Relaxed structures: Fm-3m KH(110) on Fd-3m Ge(110)

1 cell of KH(110) on 1 of Ge(110), with [1-10] along [1-10]; the film is strained by +0.6% and +0.6% in the plane and −0.2% along its normal. The learned potential PET-MAD placed the film on the substrate, for up to three pairs of terminations. DFT then relaxed up to 6 Å on each side of the interface, with the rest of the substrate held and the rest of the film rigid, and the same atoms of each slab alone.

The interface (22 Ge, 12 H and 10 K atoms), relaxed in r2SCAN+rVV10:
44
Lattice="4.0008 0 0 0 5.658 0 0 0 53.76" pbc="T T F"
H 0.011 1.942 6.561
H 2.002 5.136 6.557
Ge 0.004 2.852 7.803
Ge 2.004 4.229 7.803
Ge 2.004 0.001 9.774
Ge 0.004 1.418 9.774
Ge 0.002 2.829 11.777
Ge 2.003 4.246 11.776
Ge 2 0 13.777
Ge 0 1.415 13.777
Ge 0 2.829 15.778
Ge 2 4.244 15.778
Ge 2 0 17.778
Ge 0 1.415 17.778
Ge 0 2.829 19.778
Ge 2 4.244 19.778
Ge 2 0 21.779
Ge 0 1.415 21.779
Ge 3.999 2.83 23.789
Ge 1.999 4.245 23.776
Ge 3.997 1.383 25.779
Ge 1.997 5.637 25.784
Ge 3.995 3.018 27.618
Ge 1.994 4.416 27.888
H 3.996 2.406 29.123
K 3.993 0.168 29.85
K 1.988 3.12 31.21
H 1.989 0.364 31.67
H 3.987 3.195 33.239
K 3.988 0.361 33.479
H 1.987 0.369 35.369
K 1.987 3.198 35.369
K 3.987 0.369 37.353
H 3.987 3.198 37.353
H 1.987 0.369 39.338
K 1.987 3.198 39.338
K 3.987 0.369 41.323
H 3.987 3.198 41.323
H 1.988 0.369 43.238
K 1.984 3.198 43.285
K 3.993 0.371 45.265
H 3.984 3.2 45.327
H 1.988 0.373 47.067
K 1.988 3.2 47.175

The strained slab of Fm-3m KH(110) alone (10 H and 10 K atoms), relaxed in r2SCAN+rVV10:
20
Lattice="4.0008 0 0 0 5.658 0 0 0 30.72" pbc="T T F"
K 3.986 0.374 6.53
H 3.982 3.204 6.638
H 1.98 0.374 8.379
K 1.986 3.204 8.441
K 3.985 0.375 10.422
H 3.984 3.203 10.468
H 1.985 0.374 12.384
K 1.985 3.203 12.384
K 3.985 0.374 14.369
H 3.985 3.203 14.369
H 1.985 0.374 16.353
K 1.985 3.203 16.353
K 3.985 0.374 18.338
H 3.985 3.203 18.338
H 1.986 0.375 20.253
K 1.982 3.204 20.3
K 3.991 0.377 22.28
H 3.982 3.205 22.342
H 1.986 0.379 24.082
K 1.986 3.205 24.19
